Relaxed structures from a DFT study of these cases:
- a top Zn atom (originally bonded to 4 F and 1 O) carrying 2 H (the surface has 2 F fewer) on fluorinated wurtzite ZnO(10-10), with 11.9 F per nm²
- the reaction ZnH* + F* + H2(g) → ZnH2* + HF(g) at a top Zn atom (originally bonded to 4 F and 1 O) on fluorinated wurtzite ZnO(10-10), with 11.9 F per nm²
- the reaction ZnH2* → Zn vacancy + ZnH2(g) at a top Zn atom (originally bonded to 4 F and 1 O) on fluorinated wurtzite ZnO(10-10), with 11.9 F per nm²
- the reaction Zn* + 2 F* → Zn vacancy + ZnF2(g) at a top Zn atom (originally bonded to 4 F and 1 O) on fluorinated wurtzite ZnO(10-10), with 11.9 F per nm²
- a top Zn atom (originally bonded to 4 F and 1 O) carrying 1 H (the surface has 1 F fewer) on fluorinated wurtzite ZnO(10-10), with 11.9 F per nm²
- the reaction Zn* + 2 F* + 2 H2(g) → Zn vacancy + ZnH2(g) + 2 HF(g) at a top Zn atom (originally bonded to 4 F and 1 O) on fluorinated wurtzite ZnO(10-10), with 11.9 F per nm²
- the reaction Zn* + 2 F* + 2 SiH4(g) → Zn vacancy + ZnH2(g) + 2 SiH3F(g) at a top Zn atom (originally bonded to 4 F and 1 O) on fluorinated wurtzite ZnO(10-10), with 11.9 F per nm²
- the reaction ZnH* + F* + SiH4(g) → ZnH2* + SiH3F(g) at a top Zn atom (originally bonded to 4 F and 1 O) on fluorinated wurtzite ZnO(10-10), with 11.9 F per nm²

They can include metastable forms and reference structures, such as a clean host or a free molecule. Learned potentials proposed many of the starting structures, and made any amorphous part.

A slab (F30H2O48Zn64), relaxed in r2SCAN+rVV10 with the first 72 atoms held:
144
Lattice="12.232 0 0 -5.4269 10.9622 0 0 0 32.5" pbc="T T F"
F 7.604 2.604 6
F 3.189 5.344 6
F -1.225 8.085 6
F 6.592 10.825 6
F 5.708 0.108 6.566
F 1.293 2.848 6.566
F 9.11 5.589 6.566
F 4.696 8.329 6.566
Zn 0.763 1.065 7.164
Zn 8.58 3.806 7.164
Zn 4.166 6.546 7.164
Zn -0.249 9.287 7.164
Zn 6.806 1.475 7.353
Zn 2.391 4.216 7.353
Zn -2.023 6.957 7.353
Zn 5.794 9.697 7.353
O 2.419 0.333 7.753
O 10.237 3.073 7.753
O 5.822 5.814 7.753
O 1.407 8.554 7.753
F 8.484 0.379 7.923
F 4.069 3.119 7.923
F -0.345 5.86 7.923
F 7.472 8.6 7.923
O 11.643 0.29 8.563
Zn 10.093 1.431 8.645
O 7.228 3.031 8.563
Zn 5.678 4.171 8.645
O 2.813 5.771 8.563
Zn 1.264 6.912 8.645
O -1.601 8.512 8.563
Zn -3.151 9.652 8.645
Zn 3.641 1.34 8.679
Zn -0.774 4.081 8.679
Zn 7.043 6.822 8.679
Zn 2.629 9.562 8.679
F 5.519 0.695 8.988
F 1.105 3.436 8.988
F 8.922 6.176 8.988
F 4.507 8.917 8.988
Zn 12.2 0.006 10.413
Zn 7.785 2.747 10.413
Zn 3.371 5.487 10.413
Zn -1.044 8.228 10.413
O 9.46 1.704 10.505
O 5.045 4.444 10.505
O 0.63 7.185 10.505
O -3.784 9.925 10.505
O 3.331 1.725 10.573
O -1.083 4.466 10.573
O 6.734 7.206 10.573
O 2.319 9.947 10.573
Zn 6.114 0.017 10.766
Zn 1.699 2.757 10.766
Zn -2.716 5.498 10.766
Zn 5.102 8.238 10.766
Zn 9.171 0.023 11.44
Zn 10.832 2.724 11.447
Zn 4.756 2.763 11.44
Zn 0.342 5.504 11.44
Zn 6.417 5.465 11.447
Zn -4.073 8.244 11.44
Zn 2.002 8.205 11.447
Zn -2.412 10.946 11.447
O 0.27 1.677 11.48
O 6.446 1.766 11.519
O 8.087 4.417 11.48
O 2.031 4.507 11.519
O -2.384 7.247 11.519
O 3.673 7.158 11.48
O -0.742 9.898 11.48
O 5.433 9.988 11.519
O 2.485 0.306 13.344
O 8.628 0.355 13.292
O 10.281 3.016 13.308
O 4.245 3.137 13.304
Zn 8.618 4.069 13.346
O -0.184 5.828 13.348
O 5.898 5.796 13.341
Zn 4.213 6.829 13.345
O 1.457 8.491 13.34
O 7.671 8.619 13.311
Zn -0.214 9.545 13.348
Zn 0.81 1.354 13.355
Zn 6.976 1.408 13.376
Zn 2.566 4.16 13.377
Zn -1.837 6.898 13.378
Zn 5.996 9.645 13.371
Zn 3.915 1.389 14.06
Zn -0.542 4.087 14.098
Zn 7.34 6.866 14.051
Zn 2.881 9.577 14.066
O 5.544 0.339 14.216
O 1.135 3.107 14.233
O 8.971 5.815 14.235
O 4.551 8.585 14.205
O 11.686 0.351 14.333
Zn 9.981 1.34 14.347
O 7.25 3.084 14.316
O 2.871 5.823 14.332
Zn 5.58 4.122 14.399
Zn 1.174 6.828 14.44
O -1.56 8.556 14.35
Zn -3.231 9.602 14.432
F 3.322 2.085 15.833
F 6.759 7.572 15.826
F -1.415 4.183 15.912
F 2.274 10.185 15.855
Zn 1.466 2.83 16.149
Zn 9.227 5.44 16.132
Zn 4.885 8.265 16.098
Zn 0.424 10.906 16.106
Zn 0.114 0.14 16.191
O 9.346 1.59 16.159
Zn 7.842 2.8 16.173
Zn 3.555 5.582 16.168
Zn -0.888 8.256 16.201
O 5.076 4.404 16.259
O 0.648 7.118 16.28
O -3.8 9.921 16.274
F -2.563 7.223 16.843
F 6.251 1.728 16.882
F 5.32 10.019 16.909
O 0.206 1.818 17.036
F 2.036 4.519 16.974
O 8.064 4.405 17.122
O 3.715 7.227 17.054
O -0.782 9.914 17.074
Zn 10.722 2.542 17.333
Zn 9.054 0.145 17.475
Zn 4.59 2.851 17.455
Zn 8.015 8.331 17.452
Zn 6.402 5.158 17.677
Zn -2.431 10.652 17.657
Zn 0.437 5.813 17.784
Zn 2.113 7.875 17.811
H -0.582 4.713 18.215
F 6.932 6.949 18.25
F 3.501 1.476 18.257
F 2.645 9.706 18.306
F 9.816 1.48 18.693
F 5.378 3.975 18.825
H 1.26 6.938 18.849
F -3.393 9.425 18.819

A slab (F30H2O48Zn64), relaxed in r2SCAN+rVV10 with the first 72 atoms held:
144
Lattice="12.232 0 0 -5.4269 10.9622 0 0 0 32.5" pbc="T T F"
F 7.604 2.604 6
F 3.189 5.344 6
F -1.225 8.085 6
F 6.592 10.825 6
F 5.708 0.108 6.566
F 1.293 2.848 6.566
F 9.11 5.589 6.566
F 4.696 8.329 6.566
Zn 0.763 1.065 7.164
Zn 8.58 3.806 7.164
Zn 4.166 6.546 7.164
Zn -0.249 9.287 7.164
Zn 6.806 1.475 7.353
Zn 2.391 4.216 7.353
Zn -2.023 6.957 7.353
Zn 5.794 9.697 7.353
O 2.419 0.333 7.753
O 10.237 3.073 7.753
O 5.822 5.814 7.753
O 1.407 8.554 7.753
F 8.484 0.379 7.923
F 4.069 3.119 7.923
F -0.345 5.86 7.923
F 7.472 8.6 7.923
O 11.643 0.29 8.563
Zn 10.093 1.431 8.645
O 7.228 3.031 8.563
Zn 5.678 4.171 8.645
O 2.813 5.771 8.563
Zn 1.264 6.912 8.645
O -1.601 8.512 8.563
Zn -3.151 9.652 8.645
Zn 3.641 1.34 8.679
Zn -0.774 4.081 8.679
Zn 7.043 6.822 8.679
Zn 2.629 9.562 8.679
F 5.519 0.695 8.988
F 1.105 3.436 8.988
F 8.922 6.176 8.988
F 4.507 8.917 8.988
Zn 12.2 0.006 10.413
Zn 7.785 2.747 10.413
Zn 3.371 5.487 10.413
Zn -1.044 8.228 10.413
O 9.46 1.704 10.505
O 5.045 4.444 10.505
O 0.63 7.185 10.505
O -3.784 9.925 10.505
O 3.331 1.725 10.573
O -1.083 4.466 10.573
O 6.734 7.206 10.573
O 2.319 9.947 10.573
Zn 6.114 0.017 10.766
Zn 1.699 2.757 10.766
Zn -2.716 5.498 10.766
Zn 5.102 8.238 10.766
Zn 9.171 0.023 11.44
Zn 10.832 2.724 11.447
Zn 4.756 2.763 11.44
Zn 0.342 5.504 11.44
Zn 6.417 5.465 11.447
Zn -4.073 8.244 11.44
Zn 2.002 8.205 11.447
Zn -2.412 10.946 11.447
O 0.27 1.677 11.48
O 6.446 1.766 11.519
O 8.087 4.417 11.48
O 2.031 4.507 11.519
O -2.384 7.247 11.519
O 3.673 7.158 11.48
O -0.742 9.898 11.48
O 5.433 9.988 11.519
O 2.479 0.298 13.34
O 8.666 0.39 13.308
O 10.3 3.04 13.34
O 4.251 3.12 13.31
Zn 8.615 4.067 13.347
O 5.884 5.771 13.341
O -0.17 5.868 13.303
O 1.474 8.528 13.342
O 7.649 8.609 13.308
Zn -0.217 9.555 13.347
Zn 0.803 1.351 13.362
Zn 6.985 1.407 13.376
Zn 2.573 4.138 13.361
Zn 4.2 6.803 13.352
Zn -1.843 6.892 13.374
Zn 5.969 9.627 13.382
Zn 7.321 6.854 14.044
Zn 3.904 1.376 14.072
Zn -0.506 4.122 14.066
Zn 2.911 9.603 14.058
O 5.549 0.342 14.218
O 1.14 3.1 14.23
O 8.958 5.819 14.21
O 4.535 8.551 14.23
O 11.677 0.338 14.322
O 7.269 3.069 14.341
O 2.843 5.802 14.328
O -1.565 8.556 14.336
Zn 10.002 1.373 14.414
Zn 5.59 4.101 14.413
Zn 1.172 6.851 14.39
Zn -3.244 9.59 14.412
F 6.728 7.506 15.827
F 2.34 10.325 15.835
F 3.301 2.025 15.854
F -1.096 4.783 15.852
Zn 9.263 5.452 16.108
Zn 4.831 8.13 16.121
Zn 0.439 10.912 16.106
Zn 0.127 0.117 16.16
Zn 7.917 2.802 16.195
Zn 1.504 2.951 16.17
Zn 3.368 5.388 16.19
O 0.624 7.109 16.241
Zn -0.917 8.262 16.185
O 9.471 1.665 16.272
O 5.011 4.363 16.255
O -3.797 9.885 16.261
H 1.926 4.474 16.806
F 5.319 9.927 16.84
F 6.316 1.718 16.899
F -2.554 7.231 16.879
O 0.296 1.798 16.972
O 3.661 7.047 17.045
O 8.026 4.469 17.05
O -0.77 9.914 17.061
Zn 9.083 0.05 17.443
Zn 4.651 2.801 17.467
Zn 0.377 5.582 17.501
Zn 7.999 8.327 17.455
Zn 10.858 2.437 17.616
Zn 6.354 5.195 17.62
Zn -2.432 10.651 17.632
Zn 2.029 7.722 17.753
F 2.627 9.541 18.204
F 3.563 1.447 18.281
F -0.731 4.211 18.259
F 6.893 6.968 18.254
H 1.158 6.595 18.691
F 9.942 1.167 18.779
F 5.413 3.975 18.809
F -3.397 9.438 18.808

A slab (F30H2O48Zn64), relaxed in r2SCAN+rVV10 with the first 72 atoms held:
144
Lattice="12.232 0 0 -5.4269 10.9622 0 0 0 32.5" pbc="T T F"
F 7.604 2.604 6
F 3.189 5.344 6
F -1.225 8.085 6
F 6.592 10.825 6
F 5.708 0.108 6.566
F 1.293 2.848 6.566
F 9.11 5.589 6.566
F 4.696 8.329 6.566
Zn 0.763 1.065 7.164
Zn 8.58 3.806 7.164
Zn 4.166 6.546 7.164
Zn -0.249 9.287 7.164
Zn 6.806 1.475 7.353
Zn 2.391 4.216 7.353
Zn -2.023 6.957 7.353
Zn 5.794 9.697 7.353
O 2.419 0.333 7.753
O 10.237 3.073 7.753
O 5.822 5.814 7.753
O 1.407 8.554 7.753
F 8.484 0.379 7.923
F 4.069 3.119 7.923
F -0.345 5.86 7.923
F 7.472 8.6 7.923
O 11.643 0.29 8.563
Zn 10.093 1.431 8.645
O 7.228 3.031 8.563
Zn 5.678 4.171 8.645
O 2.813 5.771 8.563
Zn 1.264 6.912 8.645
O -1.601 8.512 8.563
Zn -3.151 9.652 8.645
Zn 3.641 1.34 8.679
Zn -0.774 4.081 8.679
Zn 7.043 6.822 8.679
Zn 2.629 9.562 8.679
F 5.519 0.695 8.988
F 1.105 3.436 8.988
F 8.922 6.176 8.988
F 4.507 8.917 8.988
Zn 12.2 0.006 10.413
Zn 7.785 2.747 10.413
Zn 3.371 5.487 10.413
Zn -1.044 8.228 10.413
O 9.46 1.704 10.505
O 5.045 4.444 10.505
O 0.63 7.185 10.505
O -3.784 9.925 10.505
O 3.331 1.725 10.573
O -1.083 4.466 10.573
O 6.734 7.206 10.573
O 2.319 9.947 10.573
Zn 6.114 0.017 10.766
Zn 1.699 2.757 10.766
Zn -2.716 5.498 10.766
Zn 5.102 8.238 10.766
Zn 9.171 0.023 11.44
Zn 10.832 2.724 11.447
Zn 4.756 2.763 11.44
Zn 0.342 5.504 11.44
Zn 6.417 5.465 11.447
Zn -4.073 8.244 11.44
Zn 2.002 8.205 11.447
Zn -2.412 10.946 11.447
O 0.27 1.677 11.48
O 6.446 1.766 11.519
O 8.087 4.417 11.48
O 2.031 4.507 11.519
O -2.384 7.247 11.519
O 3.673 7.158 11.48
O -0.742 9.898 11.48
O 5.433 9.988 11.519
O 2.479 0.298 13.34
O 8.666 0.39 13.307
O 10.3 3.04 13.34
O 4.251 3.12 13.31
Zn 8.615 4.067 13.347
O 5.884 5.771 13.341
O -0.17 5.868 13.303
O 1.474 8.528 13.342
O 7.649 8.609 13.308
Zn -0.217 9.554 13.347
Zn 0.803 1.351 13.362
Zn 6.985 1.407 13.376
Zn 2.573 4.138 13.361
Zn 4.2 6.803 13.352
Zn -1.843 6.892 13.374
Zn 5.969 9.627 13.382
Zn 7.321 6.854 14.044
Zn 3.904 1.376 14.072
Zn -0.506 4.122 14.065
Zn 2.911 9.603 14.058
O 5.549 0.342 14.218
O 1.14 3.1 14.23
O 8.958 5.819 14.209
O 4.535 8.551 14.23
O 11.677 0.338 14.322
O 7.269 3.069 14.341
O 2.844 5.802 14.329
O -1.565 8.556 14.336
Zn 10.003 1.373 14.413
Zn 5.59 4.102 14.414
Zn 1.172 6.851 14.39
Zn -3.245 9.59 14.412
F 6.728 7.508 15.827
F 2.34 10.324 15.835
F 3.301 2.024 15.854
F -1.094 4.785 15.851
Zn 9.264 5.453 16.107
Zn 4.831 8.131 16.122
Zn 0.439 10.91 16.106
Zn 0.126 0.118 16.161
Zn 7.917 2.801 16.194
Zn 1.503 2.951 16.171
Zn 3.369 5.388 16.191
O 0.624 7.11 16.241
Zn -0.917 8.263 16.185
O 9.471 1.665 16.271
O 5.012 4.363 16.257
O -3.798 9.885 16.261
H 1.926 4.474 16.805
F 5.318 9.928 16.841
F 6.317 1.716 16.898
F -2.555 7.232 16.879
O 0.293 1.798 16.972
O 8.029 4.468 17.05
O 3.661 7.048 17.045
O -0.77 9.914 17.062
Zn 9.081 0.051 17.442
Zn 4.653 2.799 17.467
Zn 0.377 5.582 17.5
Zn 7.998 8.327 17.455
Zn 10.855 2.438 17.617
Zn 6.357 5.193 17.621
Zn -2.433 10.65 17.632
Zn 2.029 7.723 17.753
F 2.625 9.542 18.205
F 3.562 1.446 18.281
F -0.733 4.212 18.258
F 6.892 6.967 18.254
H 1.158 6.595 18.691
F 9.932 1.173 18.78
F 5.425 3.965 18.811
F -3.398 9.438 18.808

A slab (F30H2O48Zn64), relaxed in r2SCAN+rVV10 with the first 72 atoms held:
144
Lattice="12.232 0 0 -5.4269 10.9622 0 0 0 32.5" pbc="T T F"
F 7.604 2.604 6
F 3.189 5.344 6
F -1.225 8.085 6
F 6.592 10.825 6
F 5.708 0.108 6.566
F 1.293 2.848 6.566
F 9.11 5.589 6.566
F 4.696 8.329 6.566
Zn 0.763 1.065 7.164
Zn 8.58 3.806 7.164
Zn 4.166 6.546 7.164
Zn -0.249 9.287 7.164
Zn 6.806 1.475 7.353
Zn 2.391 4.216 7.353
Zn -2.023 6.957 7.353
Zn 5.794 9.697 7.353
O 2.419 0.333 7.753
O 10.237 3.073 7.753
O 5.822 5.814 7.753
O 1.407 8.554 7.753
F 8.484 0.379 7.923
F 4.069 3.119 7.923
F -0.345 5.86 7.923
F 7.472 8.6 7.923
O 11.643 0.29 8.563
Zn 10.093 1.431 8.645
O 7.228 3.031 8.563
Zn 5.678 4.171 8.645
O 2.813 5.771 8.563
Zn 1.264 6.912 8.645
O -1.601 8.512 8.563
Zn -3.151 9.652 8.645
Zn 3.641 1.34 8.679
Zn -0.774 4.081 8.679
Zn 7.043 6.822 8.679
Zn 2.629 9.562 8.679
F 5.519 0.695 8.988
F 1.105 3.436 8.988
F 8.922 6.176 8.988
F 4.507 8.917 8.988
Zn 12.2 0.006 10.413
Zn 7.785 2.747 10.413
Zn 3.371 5.487 10.413
Zn -1.044 8.228 10.413
O 9.46 1.704 10.505
O 5.045 4.444 10.505
O 0.63 7.185 10.505
O -3.784 9.925 10.505
O 3.331 1.725 10.573
O -1.083 4.466 10.573
O 6.734 7.206 10.573
O 2.319 9.947 10.573
Zn 6.114 0.017 10.766
Zn 1.699 2.757 10.766
Zn -2.716 5.498 10.766
Zn 5.102 8.238 10.766
Zn 9.171 0.023 11.44
Zn 10.832 2.724 11.447
Zn 4.756 2.763 11.44
Zn 0.342 5.504 11.44
Zn 6.417 5.465 11.447
Zn -4.073 8.244 11.44
Zn 2.002 8.205 11.447
Zn -2.412 10.946 11.447
O 0.27 1.677 11.48
O 6.446 1.766 11.519
O 8.087 4.417 11.48
O 2.031 4.507 11.519
O -2.384 7.247 11.519
O 3.673 7.158 11.48
O -0.742 9.898 11.48
O 5.433 9.988 11.519
O 2.485 0.307 13.343
O 8.628 0.355 13.292
O 10.28 3.015 13.308
O 4.245 3.137 13.304
Zn 8.619 4.07 13.347
O -0.184 5.828 13.348
O 5.899 5.797 13.341
Zn 4.213 6.829 13.345
O 1.457 8.491 13.339
O 7.67 8.619 13.311
Zn -0.213 9.546 13.348
Zn 0.809 1.354 13.356
Zn 6.976 1.408 13.376
Zn 2.567 4.16 13.377
Zn -1.837 6.898 13.379
Zn 5.996 9.645 13.371
Zn 3.915 1.389 14.06
Zn -0.541 4.087 14.096
Zn 7.34 6.866 14.053
Zn 2.881 9.577 14.066
O 5.544 0.339 14.217
O 1.136 3.107 14.232
O 8.971 5.814 14.236
O 4.551 8.585 14.204
O 11.687 0.35 14.334
Zn 9.981 1.339 14.348
O 7.25 3.084 14.316
O 2.871 5.823 14.333
O -1.561 8.557 14.349
Zn 5.58 4.123 14.399
Zn 1.175 6.828 14.44
Zn -3.231 9.603 14.43
F 3.323 2.087 15.833
F 6.757 7.572 15.827
F -1.414 4.179 15.909
F 2.272 10.181 15.855
Zn 1.467 2.831 16.148
Zn 9.232 5.438 16.133
Zn 4.884 8.265 16.098
Zn 0.423 10.906 16.107
Zn 0.115 0.139 16.192
O 9.347 1.588 16.162
Zn 7.843 2.798 16.172
Zn 3.557 5.584 16.17
Zn -0.891 8.258 16.2
O 5.079 4.406 16.26
O 0.645 7.121 16.279
O -3.799 9.922 16.272
F -2.562 7.223 16.842
F 6.251 1.729 16.882
F 5.321 10.019 16.909
O 0.21 1.817 17.037
F 2.036 4.52 16.972
O 8.068 4.402 17.122
O 3.708 7.231 17.052
O -0.783 9.915 17.076
Zn 10.725 2.537 17.335
Zn 9.054 0.142 17.479
Zn 4.592 2.854 17.455
Zn 8.018 8.335 17.452
Zn 6.407 5.157 17.677
Zn -2.431 10.656 17.659
Zn 0.434 5.811 17.785
Zn 2.098 7.879 17.798
H -0.588 4.71 18.208
F 6.944 6.946 18.249
F 3.502 1.48 18.257
F 2.641 9.705 18.305
F 9.828 1.469 18.696
F 5.378 3.978 18.825
H 1.255 6.94 18.846
F -3.404 9.438 18.82

A slab (F30H2O48Zn64), relaxed in r2SCAN+rVV10 with the first 72 atoms held:
144
Lattice="12.232 0 0 -5.4269 10.9622 0 0 0 32.5" pbc="T T F"
F 7.604 2.604 6
F 3.189 5.344 6
F -1.225 8.085 6
F 6.592 10.825 6
F 5.708 0.108 6.566
F 1.293 2.848 6.566
F 9.11 5.589 6.566
F 4.696 8.329 6.566
Zn 0.763 1.065 7.164
Zn 8.58 3.806 7.164
Zn 4.166 6.546 7.164
Zn -0.249 9.287 7.164
Zn 6.806 1.475 7.353
Zn 2.391 4.216 7.353
Zn -2.023 6.957 7.353
Zn 5.794 9.697 7.353
O 2.419 0.333 7.753
O 10.237 3.073 7.753
O 5.822 5.814 7.753
O 1.407 8.554 7.753
F 8.484 0.379 7.923
F 4.069 3.119 7.923
F -0.345 5.86 7.923
F 7.472 8.6 7.923
O 11.643 0.29 8.563
Zn 10.093 1.431 8.645
O 7.228 3.031 8.563
Zn 5.678 4.171 8.645
O 2.813 5.771 8.563
Zn 1.264 6.912 8.645
O -1.601 8.512 8.563
Zn -3.151 9.652 8.645
Zn 3.641 1.34 8.679
Zn -0.774 4.081 8.679
Zn 7.043 6.822 8.679
Zn 2.629 9.562 8.679
F 5.519 0.695 8.988
F 1.105 3.436 8.988
F 8.922 6.176 8.988
F 4.507 8.917 8.988
Zn 12.2 0.006 10.413
Zn 7.785 2.747 10.413
Zn 3.371 5.487 10.413
Zn -1.044 8.228 10.413
O 9.46 1.704 10.505
O 5.045 4.444 10.505
O 0.63 7.185 10.505
O -3.784 9.925 10.505
O 3.331 1.725 10.573
O -1.083 4.466 10.573
O 6.734 7.206 10.573
O 2.319 9.947 10.573
Zn 6.114 0.017 10.766
Zn 1.699 2.757 10.766
Zn -2.716 5.498 10.766
Zn 5.102 8.238 10.766
Zn 9.171 0.023 11.44
Zn 10.832 2.724 11.447
Zn 4.756 2.763 11.44
Zn 0.342 5.504 11.44
Zn 6.417 5.465 11.447
Zn -4.073 8.244 11.44
Zn 2.002 8.205 11.447
Zn -2.412 10.946 11.447
O 0.27 1.677 11.48
O 6.446 1.766 11.519
O 8.087 4.417 11.48
O 2.031 4.507 11.519
O -2.384 7.247 11.519
O 3.673 7.158 11.48
O -0.742 9.898 11.48
O 5.433 9.988 11.519
O 2.487 0.308 13.339
O 8.614 0.316 13.305
O 4.23 3.1 13.312
O 10.313 3.054 13.323
Zn 8.632 4.082 13.345
O 5.877 5.793 13.305
O 1.496 8.553 13.33
O 7.605 8.554 13.284
Zn -0.183 9.573 13.337
Zn 0.809 1.364 13.366
Zn 6.992 1.413 13.372
Zn 2.577 4.145 13.381
O -0.207 5.812 13.36
Zn 4.215 6.845 13.356
Zn -1.854 6.9 13.375
Zn 5.962 9.643 13.379
Zn 3.935 1.356 14.11
Zn 7.309 6.831 14.098
O 5.58 0.324 14.249
Zn -0.513 4.073 14.185
Zn 1.215 6.841 14.212
O 4.546 8.577 14.221
O 11.69 0.351 14.33
Zn 9.989 1.331 14.285
O 1.167 3.1 14.276
O 7.239 3.11 14.271
O 8.99 5.823 14.261
O -1.573 8.591 14.31
Zn -3.305 9.587 14.328
Zn 2.866 9.621 14.308
Zn 5.565 4.136 14.364
O 2.85 5.822 14.352
F 3.403 1.91 15.919
F 6.578 7.168 15.898
O 9.266 1.677 16.042
F 0.58 7.414 16.034
F -1.26 4.254 16.081
Zn 9.313 5.452 16.144
Zn 4.917 8.261 16.11
O -3.989 9.621 16.109
Zn 0.661 10.957 16.108
Zn 0.173 0.044 16.208
Zn 1.582 2.742 16.179
Zn 7.779 2.912 16.156
O 5.134 4.507 16.201
Zn 3.542 5.604 16.214
Zn -1.151 8.537 16.177
O 2.343 9.935 16.173
F 6.186 1.848 16.815
F -2.419 7.216 16.924
F 5.263 10.026 16.912
O 0.248 1.752 16.981
O 3.616 7.287 17.031
F 2.49 4.169 17.102
O 8.104 4.479 17.129
Zn 10.73 2.363 17.151
O -0.586 9.991 17.21
Zn 8.898 0.193 17.344
Zn 2.072 8.301 17.281
Zn 4.544 3.052 17.456
Zn -4.117 8.384 17.517
Zn 6.452 5.322 17.588
F 7.101 7.044 18.36
F 3.682 1.663 18.508
F 9.901 1.363 18.572
H 1.267 8.204 18.716
Zn -1.741 10.735 18.657
F 2.043 10.895 18.682
F 5.381 4.225 18.78
F -3.213 9.548 18.82
Zn 0.566 9.69 18.93
H -0.609 10.241 19.916

A slab (F30H2O48Zn64), relaxed in r2SCAN+rVV10 with the first 72 atoms held:
144
Lattice="12.232 0 0 -5.4269 10.9622 0 0 0 32.5" pbc="T T F"
F 7.604 2.604 6
F 3.189 5.344 6
F -1.225 8.085 6
F 6.592 10.825 6
F 5.708 0.108 6.566
F 1.293 2.848 6.566
F 9.11 5.589 6.566
F 4.696 8.329 6.566
Zn 0.763 1.065 7.164
Zn 8.58 3.806 7.164
Zn 4.166 6.546 7.164
Zn -0.249 9.287 7.164
Zn 6.806 1.475 7.353
Zn 2.391 4.216 7.353
Zn -2.023 6.957 7.353
Zn 5.794 9.697 7.353
O 2.419 0.333 7.753
O 10.237 3.073 7.753
O 5.822 5.814 7.753
O 1.407 8.554 7.753
F 8.484 0.379 7.923
F 4.069 3.119 7.923
F -0.345 5.86 7.923
F 7.472 8.6 7.923
O 11.643 0.29 8.563
Zn 10.093 1.431 8.645
O 7.228 3.031 8.563
Zn 5.678 4.171 8.645
O 2.813 5.771 8.563
Zn 1.264 6.912 8.645
O -1.601 8.512 8.563
Zn -3.151 9.652 8.645
Zn 3.641 1.34 8.679
Zn -0.774 4.081 8.679
Zn 7.043 6.822 8.679
Zn 2.629 9.562 8.679
F 5.519 0.695 8.988
F 1.105 3.436 8.988
F 8.922 6.176 8.988
F 4.507 8.917 8.988
Zn 12.2 0.006 10.413
Zn 7.785 2.747 10.413
Zn 3.371 5.487 10.413
Zn -1.044 8.228 10.413
O 9.46 1.704 10.505
O 5.045 4.444 10.505
O 0.63 7.185 10.505
O -3.784 9.925 10.505
O 3.331 1.725 10.573
O -1.083 4.466 10.573
O 6.734 7.206 10.573
O 2.319 9.947 10.573
Zn 6.114 0.017 10.766
Zn 1.699 2.757 10.766
Zn -2.716 5.498 10.766
Zn 5.102 8.238 10.766
Zn 9.171 0.023 11.44
Zn 10.832 2.724 11.447
Zn 4.756 2.763 11.44
Zn 0.342 5.504 11.44
Zn 6.417 5.465 11.447
Zn -4.073 8.244 11.44
Zn 2.002 8.205 11.447
Zn -2.412 10.946 11.447
O 0.27 1.677 11.48
O 6.446 1.766 11.519
O 8.087 4.417 11.48
O 2.031 4.507 11.519
O -2.384 7.247 11.519
O 3.673 7.158 11.48
O -0.742 9.898 11.48
O 5.433 9.988 11.519
O 2.478 0.3 13.337
O 8.614 0.315 13.303
O 10.311 3.044 13.328
O 4.229 3.105 13.309
Zn 8.638 4.085 13.345
O 5.881 5.794 13.305
O 1.493 8.551 13.328
O 7.617 8.558 13.289
Zn -0.188 9.565 13.335
Zn 0.801 1.361 13.368
Zn 6.997 1.415 13.366
Zn 2.57 4.141 13.381
O -0.212 5.812 13.36
Zn 4.219 6.845 13.354
Zn -1.852 6.917 13.384
Zn 5.971 9.645 13.376
Zn 3.919 1.361 14.093
Zn 7.315 6.831 14.094
O 5.568 0.332 14.223
Zn -0.517 4.071 14.187
Zn 1.213 6.838 14.205
O 4.554 8.578 14.214
O 11.682 0.35 14.335
Zn 9.978 1.327 14.304
O 1.163 3.096 14.279
O 7.245 3.108 14.27
O 2.85 5.822 14.34
O 8.996 5.825 14.259
Zn -3.296 9.585 14.35
Zn 2.872 9.617 14.299
Zn 5.571 4.132 14.356
O -1.557 8.595 14.353
F 3.388 1.893 15.904
F 6.594 7.177 15.894
F 0.596 7.396 16.042
O 9.241 1.649 16.065
F -1.271 4.239 16.079
Zn 9.321 5.461 16.145
Zn 4.937 8.277 16.104
O -3.991 9.636 16.126
Zn 0.644 10.958 16.06
Zn 0.149 0.041 16.215
Zn 1.572 2.732 16.187
Zn 7.775 2.913 16.156
O 5.145 4.496 16.195
Zn 3.555 5.593 16.19
Zn -1.105 8.552 16.228
O 2.327 9.927 16.153
F 6.185 1.835 16.824
F -2.404 7.226 16.916
F 5.223 10.047 16.917
O 0.23 1.75 16.987
O 3.65 7.271 17.008
F 2.484 4.175 17.077
O 8.108 4.482 17.122
Zn 10.708 2.346 17.166
Zn 2.099 8.261 17.257
O -0.523 10.009 17.268
Zn 8.819 0.193 17.39
Zn 4.54 3.064 17.455
Zn -4.106 8.381 17.523
Zn 6.457 5.326 17.588
F 7.102 7.044 18.357
F 3.624 1.712 18.479
H 7.605 0.012 18.643
F 9.865 1.37 18.596
Zn -1.802 10.781 18.576
H 1.333 8.28 18.704
F 5.392 4.228 18.777
F -3.193 9.523 18.824
Zn 0.945 9.913 18.801
F -0.459 10.399 19.956
